Relaxed structures from a DFT study of GeH4 adsorbed on Si(100)-(2×1), with one F on each dimer atom

They can include metastable forms and reference structures, such as a clean host or a free molecule. Learned potentials proposed many of the starting structures, and made any amorphous part.

A slab (F8GeH20Si56), relaxed in r2SCAN+rVV10 with the first 32 atoms held:
85
Lattice="10.8715 0 0 0 10.8715 0 0 0 27" pbc="T T F"
H 0.805 0.805 5.004
H 6.24 0.804 5
H 1.912 1.912 5.004
H 7.35 1.914 5
H 3.523 3.523 5.004
H 8.957 3.522 5
H 4.63 4.63 5.004
H 10.068 4.632 5
H 0.804 6.24 5
H 6.241 6.241 5.004
H 7.348 7.348 5.004
H 1.914 7.35 5
H 3.522 8.957 5
H 8.959 8.959 5.004
H 4.632 10.068 5
H 10.066 10.066 5.004
Si 0 0 5.927
Si 5.436 0 5.927
Si 2.718 2.718 5.927
Si 8.154 2.718 5.927
Si 0 5.436 5.927
Si 5.436 5.436 5.927
Si 2.718 8.154 5.927
Si 8.154 8.154 5.927
Si 4.077 1.359 7.286
Si 9.513 1.359 7.286
Si 1.359 4.077 7.286
Si 6.795 4.077 7.286
Si 4.077 6.795 7.286
Si 9.513 6.795 7.286
Si 1.359 9.513 7.286
Si 6.795 9.513 7.286
Si 8.134 0.023 8.642
Si 5.455 2.701 8.643
Si 10.849 2.738 8.642
Si 8.17 5.417 8.643
Si 2.7 5.456 8.643
Si 0.024 8.134 8.642
Si 5.416 8.172 8.643
Si 2.738 10.848 8.642
Si 1.357 1.356 9.924
Si 4.08 4.081 9.935
Si 6.79 6.792 9.935
Si 9.516 9.515 9.924
Si 6.795 1.364 10.069
Si 9.508 4.077 10.069
Si 1.364 6.796 10.07
Si 4.076 9.508 10.07
Si 2.716 2.713 11.245
Si 8.159 8.155 11.245
Si -0.001 0.001 11.257
Si 5.432 5.44 11.277
Si 5.435 0.001 11.453
Si 8.148 2.724 11.468
Si -0.001 5.436 11.453
Si 2.724 8.148 11.471
Si 9.566 1.305 12.727
Si 4.018 1.414 12.716
Si 1.413 4.015 12.709
Si 6.734 4.137 12.75
Si 9.457 6.854 12.716
Si 6.857 9.458 12.709
Si 1.303 9.568 12.726
Si 4.133 6.739 12.762
Si 2.215 0.504 13.925
Si 0.503 2.217 13.924
Si 4.924 3.208 13.94
Si 3.202 4.918 13.94
Si 7.663 5.947 13.941
Si 5.953 7.67 13.94
Si 10.367 8.657 13.925
Si 8.655 10.368 13.924
F 2.607 0.119 15.43
F 0.12 2.612 15.429
F 5.313 2.74 15.424
F 2.709 5.28 15.424
F 8.13 5.559 15.425
F 5.592 8.161 15.425
F 10.752 8.265 15.43
F 8.26 10.752 15.429
H 5.393 5.475 15.877
Ge 5.207 5.637 17.393
H 4.165 6.711 17.633
H 4.749 4.299 17.946
H 6.549 6.038 17.979

A slab (F8GeH20Si56), relaxed in r2SCAN+rVV10 with the first 32 atoms held:
85
Lattice="10.8715 0 0 0 10.8715 0 0 0 27" pbc="T T F"
H 0.805 0.805 5.004
H 6.24 0.804 5
H 1.912 1.912 5.004
H 7.35 1.914 5
H 3.523 3.523 5.004
H 8.957 3.522 5
H 4.63 4.63 5.004
H 10.068 4.632 5
H 0.804 6.24 5
H 6.241 6.241 5.004
H 7.348 7.348 5.004
H 1.914 7.35 5
H 3.522 8.957 5
H 8.959 8.959 5.004
H 4.632 10.068 5
H 10.066 10.066 5.004
Si 0 0 5.927
Si 5.436 0 5.927
Si 2.718 2.718 5.927
Si 8.154 2.718 5.927
Si 0 5.436 5.927
Si 5.436 5.436 5.927
Si 2.718 8.154 5.927
Si 8.154 8.154 5.927
Si 4.077 1.359 7.286
Si 9.513 1.359 7.286
Si 1.359 4.077 7.286
Si 6.795 4.077 7.286
Si 4.077 6.795 7.286
Si 9.513 6.795 7.286
Si 1.359 9.513 7.286
Si 6.795 9.513 7.286
Si 8.132 0.02 8.642
Si 5.453 2.698 8.643
Si 10.854 2.738 8.643
Si 8.177 5.416 8.642
Si 2.698 5.454 8.643
Si 0.021 8.131 8.642
Si 5.416 8.176 8.642
Si 2.738 10.854 8.643
Si 1.362 1.363 9.934
Si 4.073 4.074 9.934
Si 6.798 6.797 9.924
Si 9.511 9.51 9.925
Si 6.791 1.359 10.069
Si 9.518 4.077 10.07
Si 1.359 6.79 10.07
Si 4.078 9.517 10.069
Si 5.44 5.438 11.245
Si 10.87 10.868 11.246
Si 2.717 2.719 11.274
Si 8.154 8.153 11.257
Si 5.431 0.006 11.469
Si 8.154 2.718 11.455
Si 0.007 5.43 11.471
Si 2.719 8.153 11.455
Si 9.569 1.298 12.713
Si 6.74 4.137 12.714
Si 4.139 6.739 12.713
Si 9.459 6.849 12.727
Si 6.85 9.458 12.727
Si 1.301 9.568 12.715
Si 4.019 1.42 12.75
Si 1.419 4.018 12.757
Si 2.209 0.489 13.94
Si 0.489 2.201 13.94
Si 4.95 3.229 13.942
Si 3.234 4.949 13.942
Si 7.651 5.938 13.924
Si 5.939 7.649 13.924
Si 10.371 8.657 13.925
Si 8.659 10.369 13.925
F 2.59 0.025 15.426
F 0.015 2.566 15.428
F 5.434 2.832 15.418
F 2.85 5.44 15.421
F 8.034 5.545 15.43
F 5.546 8.033 15.429
F 10.764 8.273 15.43
F 8.276 10.762 15.43
H 2.734 2.75 15.904
Ge 2.696 2.957 17.426
H 1.446 3.749 17.762
H 3.946 3.721 17.821
H 2.666 1.585 18.074
